Relaxed structures from a DFT study of Mo on W's site at the ⟨100⟩ edge dislocation in W (Im-3m)

They can include metastable forms and reference structures, such as a clean host or a free molecule. Learned potentials proposed many of the starting structures, and made any amorphous part.

The defect in the dipole's cell (MoW587), relaxed in PBEsol with the first 384 atoms held:
588
Lattice="33.445 0 0 0.0809 31.2054 2.2307 0 0 8.9226" pbc="T T T"
W 2.45 0.112 2.232
W 15.821 0.064 2.232
W 5.795 0.27 2.232
W 12.425 0.322 2.232
W 9.115 0.389 2.233
W 17.658 2.068 2.232
W 0.664 2.185 2.232
W 3.999 2.333 2.232
W 14.274 2.309 2.232
W 7.396 2.539 2.232
W 10.779 2.627 2.232
W 22.636 4.068 2.231
W 25.859 4.076 2.231
W 19.402 4.161 2.232
W 29.096 4.163 2.231
W 16.137 4.323 2.232
W 32.348 4.284 2.231
W 2.171 4.414 2.232
W 12.809 4.541 2.233
W 5.481 4.56 2.232
W 8.957 4.834 2.232
W 21.084 6.326 2.231
W 24.266 6.288 2.231
W 27.449 6.329 2.231
W 17.896 6.437 2.232
W 30.641 6.422 2.231
W 0.392 6.541 2.232
W 14.69 6.59 2.232
W 3.595 6.667 2.232
W 11.393 6.681 2.233
W 6.807 6.814 2.232
W 22.718 8.534 2.231
W 25.854 8.534 2.232
W 19.59 8.608 2.232
W 28.993 8.598 2.231
W 16.487 8.743 2.232
W 32.126 8.707 2.232
W 1.792 8.837 2.232
W 13.454 8.913 2.232
W 4.85 8.987 2.232
W 7.802 9.185 2.233
W 10.563 9.183 2.232
W 21.205 10.814 2.231
W 24.3 10.77 2.231
W 27.401 10.803 2.231
W 18.135 10.932 2.232
W 30.495 10.9 2.231
W 0.12 11.032 2.232
W 15.109 11.109 2.232
W 3.159 11.185 2.232
W 12.132 11.34 2.232
W 6.156 11.366 2.233
W 9.147 11.52 2.232
W 22.769 13.034 2.231
W 25.846 13.027 2.231
W 19.71 13.134 2.232
W 28.918 13.105 2.231
W 31.969 13.237 2.232
W 16.683 13.304 2.232
W 1.557 13.392 2.232
W 13.679 13.516 2.232
W 4.576 13.559 2.232
W 7.603 13.698 2.233
W 10.657 13.694 2.232
W 18.22 15.505 2.232
W 33.437 15.603 2.232
W 15.21 15.702 2.232
W 3.022 15.76 2.233
W 6.063 15.893 2.233
W 9.124 15.944 2.233
W 12.184 15.875 2.233
W 1.46 17.969 2.232
W 4.512 18.101 2.233
W 13.72 18.072 2.232
W 7.584 18.179 2.233
W 10.661 18.172 2.233
W 2.935 20.306 2.233
W 6.028 20.403 2.233
W 9.13 20.437 2.233
W 12.224 20.392 2.233
W 4.436 22.608 2.233
W 13.839 22.598 2.232
W 7.576 22.673 2.232
W 10.712 22.672 2.233
W 2.789 24.784 2.233
W 5.981 24.877 2.233
W 9.164 24.918 2.233
W 12.345 24.88 2.233
W 4.334 27.044 2.233
W 14.027 27.045 2.232
W 7.571 27.131 2.233
W 10.794 27.138 2.233
W 2.628 29.161 2.232
W 5.926 29.295 2.233
W 12.462 29.318 2.232
W 9.198 29.371 2.233
W 0.782 0.036 4.463
W 4.119 0.189 4.463
W 14.101 0.205 4.463
W 7.46 0.346 4.463
W 10.766 0.388 4.463
W 32.454 2.115 4.462
W 15.971 2.182 4.463
W 2.324 2.257 4.463
W 5.684 2.424 4.463
W 12.457 2.529 4.462
W 9.075 2.605 4.463
W 21.022 4.102 4.462
W 24.245 4.059 4.462
W 27.475 4.113 4.462
W 17.77 4.238 4.462
W 30.719 4.221 4.462
W 0.532 4.348 4.462
W 14.488 4.428 4.463
W 3.808 4.481 4.462
W 7.179 4.674 4.463
W 10.594 4.912 4.462
W 22.674 6.297 4.462
W 25.855 6.3 4.462
W 19.489 6.374 4.462
W 29.042 6.37 4.462
W 16.29 6.512 4.463
W 32.237 6.48 4.462
W 1.988 6.603 4.462
W 5.187 6.731 4.463
W 13.061 6.655 4.463
W 8.479 6.904 4.462
W 24.284 8.525 4.462
W 21.151 8.563 4.462
W 27.423 8.559 4.462
W 30.56 8.65 4.462
W 18.032 8.67 4.462
W 0.24 8.77 4.463
W 14.951 8.826 4.463
W 3.329 8.908 4.463
W 11.968 9.009 4.462
W 6.335 9.067 4.464
W 9.197 9.36 4.463
W 22.75 10.782 4.462
W 25.85 10.777 4.462
W 28.95 10.845 4.462
W 19.666 10.865 4.462
W 16.614 11.014 4.463
W 32.033 10.962 4.462
W 1.644 11.107 4.463
W 13.614 11.212 4.463
W 4.661 11.273 4.463
W 7.637 11.475 4.463
W 10.658 11.481 4.463
W 24.307 13.019 4.462
W 21.236 13.073 4.462
W 27.384 13.057 4.462
W 18.192 13.211 4.462
W 30.446 13.166 4.462
W 0.043 13.313 4.463
W 15.179 13.408 4.463
W 3.068 13.475 4.463
W 6.085 13.639 4.463
W 12.176 13.619 4.463
W 9.13 13.722 4.463
W 31.923 15.524 4.463
W 16.715 15.603 4.463
W 1.507 15.683 4.463
W 4.54 15.831 4.463
W 13.7 15.797 4.463
W 7.59 15.933 4.464
W 10.656 15.926 4.463
W 2.984 18.04 4.463
W 15.238 17.995 4.463
W 12.194 18.133 4.463
W 6.046 18.15 4.464
W 9.123 18.187 4.464
W 13.764 20.341 4.463
W 4.48 20.361 4.463
W 7.579 20.429 4.463
W 10.68 20.424 4.464
W 2.869 22.557 4.463
W 6.007 22.647 4.463
W 12.279 22.643 4.463
W 9.146 22.681 4.463
W 4.387 24.836 4.464
W 13.94 24.833 4.463
W 7.574 24.906 4.463
W 10.756 24.91 4.463
W 2.711 26.986 4.463
W 5.955 27.093 4.463
W 9.185 27.148 4.463
W 12.408 27.104 4.463
W 4.28 29.231 4.463
W 14.113 29.237 4.463
W 7.566 29.345 4.463
W 10.829 29.363 4.463
W 2.45 0.112 6.693
W 15.821 0.064 6.694
W 5.795 0.27 6.694
W 12.425 0.322 6.694
W 9.115 0.389 6.694
W 17.658 2.068 6.693
W 0.664 2.185 6.693
W 3.999 2.333 6.693
W 14.274 2.309 6.694
W 7.396 2.539 6.694
W 10.779 2.627 6.694
W 22.636 4.068 6.693
W 25.859 4.076 6.693
W 19.402 4.161 6.693
W 29.096 4.163 6.693
W 16.137 4.323 6.693
W 32.348 4.284 6.693
W 2.171 4.414 6.693
W 12.809 4.541 6.694
W 5.481 4.56 6.694
W 8.957 4.834 6.694
W 21.084 6.326 6.693
W 24.266 6.288 6.693
W 27.449 6.329 6.693
W 17.896 6.437 6.693
W 30.641 6.422 6.693
W 0.392 6.541 6.693
W 14.69 6.59 6.693
W 3.595 6.667 6.693
W 11.393 6.681 6.694
W 6.807 6.814 6.693
W 22.718 8.534 6.693
W 25.854 8.534 6.693
W 19.59 8.608 6.693
W 28.993 8.598 6.693
W 16.487 8.743 6.693
W 32.126 8.707 6.693
W 1.792 8.837 6.693
W 13.454 8.913 6.693
W 4.85 8.987 6.694
W 7.802 9.185 6.694
W 10.563 9.183 6.694
W 21.205 10.814 6.693
W 24.3 10.77 6.692
W 27.401 10.803 6.693
W 18.135 10.932 6.693
W 30.495 10.9 6.693
W 0.12 11.032 6.693
W 15.109 11.109 6.693
W 3.159 11.185 6.693
W 12.132 11.34 6.693
W 6.156 11.366 6.694
W 9.147 11.52 6.694
W 22.769 13.034 6.693
W 25.846 13.027 6.693
W 19.71 13.134 6.693
W 28.918 13.105 6.693
W 31.969 13.237 6.693
W 16.683 13.304 6.693
W 1.557 13.392 6.693
W 13.679 13.516 6.694
W 4.576 13.559 6.694
W 7.603 13.698 6.694
W 10.657 13.694 6.694
W 18.22 15.505 6.693
W 33.437 15.603 6.694
W 15.21 15.702 6.693
W 3.022 15.76 6.694
W 6.063 15.893 6.694
W 9.124 15.944 6.694
W 12.184 15.875 6.694
W 1.46 17.969 6.694
W 4.512 18.101 6.694
W 13.72 18.072 6.694
W 7.584 18.179 6.694
W 10.661 18.172 6.694
W 2.935 20.306 6.694
W 6.028 20.403 6.694
W 9.13 20.437 6.694
W 12.224 20.392 6.694
W 4.436 22.608 6.694
W 13.839 22.598 6.694
W 7.576 22.673 6.694
W 10.712 22.672 6.694
W 2.789 24.784 6.694
W 5.981 24.877 6.694
W 9.164 24.918 6.694
W 12.345 24.88 6.694
W 4.334 27.044 6.694
W 14.027 27.045 6.694
W 7.571 27.131 6.694
W 10.794 27.138 6.694
W 2.628 29.161 6.694
W 5.926 29.295 6.694
W 12.462 29.318 6.694
W 9.198 29.371 6.694
W 0.782 0.036 8.924
W 4.119 0.189 8.924
W 14.101 0.205 8.925
W 7.46 0.346 8.925
W 10.766 0.388 8.925
W 32.454 2.115 8.924
W 15.971 2.182 8.924
W 2.324 2.257 8.924
W 5.684 2.424 8.925
W 12.457 2.529 8.924
W 9.075 2.605 8.925
W 21.022 4.102 8.924
W 24.245 4.059 8.924
W 27.475 4.113 8.924
W 17.77 4.238 8.924
W 30.719 4.221 8.924
W 0.532 4.348 8.924
W 14.488 4.428 8.925
W 3.808 4.481 8.924
W 7.179 4.674 8.924
W 10.594 4.912 8.924
W 22.674 6.297 8.924
W 25.855 6.3 8.924
W 19.489 6.374 8.924
W 29.042 6.37 8.923
W 16.29 6.512 8.924
W 32.237 6.48 8.924
W 1.988 6.603 8.924
W 5.187 6.731 8.925
W 13.061 6.655 8.925
W 8.479 6.904 8.924
W 24.284 8.525 8.924
W 21.151 8.563 8.924
W 27.423 8.559 8.924
W 30.56 8.65 8.924
W 18.032 8.67 8.924
W 0.24 8.77 8.924
W 14.951 8.826 8.924
W 3.329 8.908 8.924
W 11.968 9.009 8.924
W 6.335 9.067 8.925
W 9.196 9.36 8.925
W 22.75 10.782 8.924
W 25.85 10.777 8.924
W 28.95 10.845 8.924
W 19.666 10.865 8.924
W 16.614 11.014 8.925
W 32.033 10.962 8.924
W 1.644 11.107 8.925
W 13.614 11.212 8.924
W 4.661 11.273 8.925
W 7.637 11.475 8.925
W 10.658 11.481 8.925
W 24.307 13.019 8.924
W 21.236 13.073 8.924
W 27.384 13.057 8.924
W 18.192 13.211 8.924
W 30.446 13.166 8.924
W 0.043 13.313 8.925
W 15.179 13.408 8.924
W 3.068 13.475 8.924
W 6.085 13.639 8.925
W 12.176 13.619 8.925
W 9.13 13.722 8.925
W 31.923 15.524 8.924
W 16.715 15.603 8.924
W 1.507 15.683 8.924
W 4.54 15.831 8.924
W 13.7 15.797 8.924
W 7.59 15.933 8.924
W 10.656 15.926 8.924
W 2.984 18.04 8.924
W 15.238 17.995 8.924
W 12.194 18.133 8.924
W 6.046 18.15 8.924
W 9.123 18.187 8.924
W 13.764 20.341 8.924
W 4.48 20.361 8.924
W 7.579 20.429 8.924
W 10.68 20.424 8.924
W 2.869 22.557 8.924
W 6.007 22.647 8.924
W 12.279 22.643 8.924
W 9.146 22.681 8.924
W 4.387 24.836 8.924
W 13.94 24.833 8.924
W 7.574 24.906 8.924
W 10.756 24.91 8.924
W 2.711 26.986 8.924
W 5.955 27.093 8.924
W 9.185 27.148 8.924
W 12.408 27.104 8.924
W 4.28 29.231 8.924
W 14.113 29.237 8.924
W 7.566 29.345 8.924
W 10.829 29.363 8.924
W 24.232 1.836 2.231
W 20.967 1.889 2.232
W 27.504 1.911 2.231
W 30.801 2.044 2.232
W 21.246 15.332 2.231
W 24.306 15.263 2.231
W 27.367 15.313 2.231
W 30.408 15.446 2.232
W 22.773 17.514 2.231
W 25.827 17.509 2.231
W 28.854 17.647 2.232
W 19.751 17.691 2.231
W 31.873 17.814 2.232
W 16.747 17.903 2.232
W 24.284 19.688 2.23
W 27.276 19.839 2.231
W 21.298 19.867 2.231
W 30.272 20.021 2.232
W 18.321 20.098 2.232
W 33.31 20.175 2.232
W 15.295 20.275 2.232
W 22.869 22.025 2.232
W 25.632 22.017 2.234
W 28.58 22.219 2.232
W 19.977 22.293 2.232
W 31.638 22.37 2.232
W 1.303 22.5 2.232
W 16.943 22.464 2.232
W 26.619 24.392 2.231
W 22.036 24.525 2.235
W 29.832 24.54 2.232
W 18.741 24.617 2.232
W 33.037 24.667 2.232
W 15.533 24.769 2.232
W 24.459 26.374 2.229
W 27.943 26.644 2.23
W 20.622 26.664 2.233
W 31.257 26.792 2.232
W 1.082 26.923 2.232
W 17.294 26.884 2.232
W 22.648 28.585 2.233
W 26.028 28.665 2.231
W 19.157 28.898 2.231
W 29.427 28.872 2.232
W 32.764 29.021 2.232
W 15.772 29.138 2.232
W 24.314 30.819 2.231
W 21.003 30.888 2.232
W 27.633 30.935 2.231
W 17.608 31.142 2.232
W 30.978 31.094 2.232
W 22.601 1.845 4.462
W 25.863 1.861 4.462
W 19.317 1.97 4.462
W 29.149 1.975 4.463
W 22.773 15.28 4.462
W 25.84 15.273 4.462
W 19.73 15.41 4.462
W 28.89 15.374 4.462
W 24.3 17.484 4.462
W 21.254 17.588 4.462
W 27.345 17.567 4.462
W 30.362 17.732 4.463
W 18.251 17.799 4.462
W 33.387 17.894 4.462
W 22.773 19.726 4.462
W 25.794 19.73 4.462
W 28.77 19.933 4.462
W 19.816 19.994 4.462
W 31.786 20.1 4.462
W 1.396 20.244 4.463
W 16.816 20.193 4.462
W 24.235 21.847 4.462
W 27.096 22.139 4.462
W 21.463 22.196 4.463
W 30.101 22.299 4.462
W 18.479 22.38 4.463
W 33.19 22.437 4.463
W 15.398 22.537 4.463
W 24.95 24.305 4.463
W 20.368 24.549 4.462
W 28.239 24.476 4.462
W 31.44 24.604 4.463
W 1.192 24.727 4.463
W 17.139 24.695 4.463
W 22.823 26.303 4.463
W 26.246 26.534 4.463
W 29.618 26.726 4.463
W 18.944 26.778 4.462
W 32.897 26.859 4.463
W 15.661 26.969 4.463
W 24.352 28.602 4.462
W 20.969 28.681 4.463
W 27.743 28.782 4.462
W 31.103 28.949 4.463
W 17.46 29.025 4.462
W 0.975 29.092 4.463
W 22.662 30.822 4.462
W 25.968 30.861 4.462
W 19.327 31.003 4.462
W 29.309 31.016 4.463
W 32.646 31.17 4.463
W 24.233 1.836 6.693
W 20.967 1.889 6.693
W 27.504 1.911 6.693
W 30.801 2.044 6.693
W 21.246 15.332 6.693
W 24.306 15.262 6.693
W 27.367 15.313 6.693
W 30.408 15.446 6.693
W 22.773 17.514 6.693
W 25.827 17.509 6.693
W 28.854 17.647 6.693
W 19.751 17.691 6.693
W 31.873 17.814 6.693
W 16.747 17.903 6.693
W 24.284 19.688 6.694
W 27.276 19.839 6.693
W 21.298 19.867 6.694
W 30.272 20.021 6.693
W 18.321 20.098 6.693
W 33.31 20.175 6.693
W 15.295 20.275 6.693
W 22.869 22.024 6.692
W 25.632 22.017 6.689
W 28.58 22.219 6.693
W 19.977 22.293 6.693
W 31.638 22.37 6.693
W 1.303 22.5 6.693
W 16.943 22.464 6.693
W 26.619 24.392 6.693
W 22.036 24.524 6.687
W 29.832 24.54 6.694
W 18.741 24.617 6.694
W 33.037 24.666 6.693
W 15.533 24.769 6.693
W 24.459 26.374 6.695
W 27.943 26.644 6.695
W 20.623 26.664 6.692
W 31.257 26.792 6.693
W 1.082 26.923 6.694
W 17.294 26.884 6.693
W 22.648 28.585 6.691
W 26.028 28.665 6.693
W 19.157 28.898 6.693
W 29.427 28.872 6.694
W 32.764 29.021 6.693
W 15.772 29.138 6.694
W 24.314 30.819 6.693
W 21.003 30.888 6.693
W 27.633 30.935 6.693
W 17.608 31.142 6.693
W 30.978 31.094 6.693
W 22.601 1.844 8.923
W 25.863 1.861 8.923
W 19.317 1.97 8.924
W 29.149 1.975 8.924
W 22.773 15.281 8.923
W 25.839 15.273 8.923
W 19.73 15.41 8.924
W 28.89 15.375 8.923
W 24.299 17.485 8.923
W 21.255 17.589 8.923
W 27.344 17.567 8.923
W 30.362 17.732 8.924
W 18.251 17.799 8.924
W 33.387 17.894 8.924
W 22.775 19.731 8.924
W 25.793 19.733 8.923
W 28.77 19.932 8.924
W 19.816 19.994 8.924
W 31.786 20.1 8.924
W 1.396 20.244 8.924
W 16.816 20.193 8.924
W 24.242 21.861 8.923
W 27.098 22.137 8.923
W 21.465 22.196 8.924
W 30.101 22.299 8.924
W 18.48 22.381 8.924
W 33.19 22.438 8.924
W 15.398 22.537 8.924
Mo 24.948 24.288 8.924
W 20.371 24.549 8.923
W 28.24 24.475 8.923
W 31.441 24.604 8.924
W 1.193 24.727 8.924
W 17.14 24.695 8.924
W 22.794 26.327 8.925
W 26.232 26.523 8.924
W 29.618 26.725 8.924
W 18.946 26.778 8.923
W 32.897 26.858 8.924
W 15.661 26.969 8.924
W 24.35 28.601 8.923
W 20.969 28.683 8.924
W 27.738 28.777 8.924
W 31.103 28.949 8.924
W 17.46 29.025 8.924
W 0.975 29.091 8.924
W 22.662 30.822 8.923
W 25.968 30.86 8.924
W 19.327 31.003 8.924
W 29.308 31.015 8.924
W 32.646 31.17 8.924
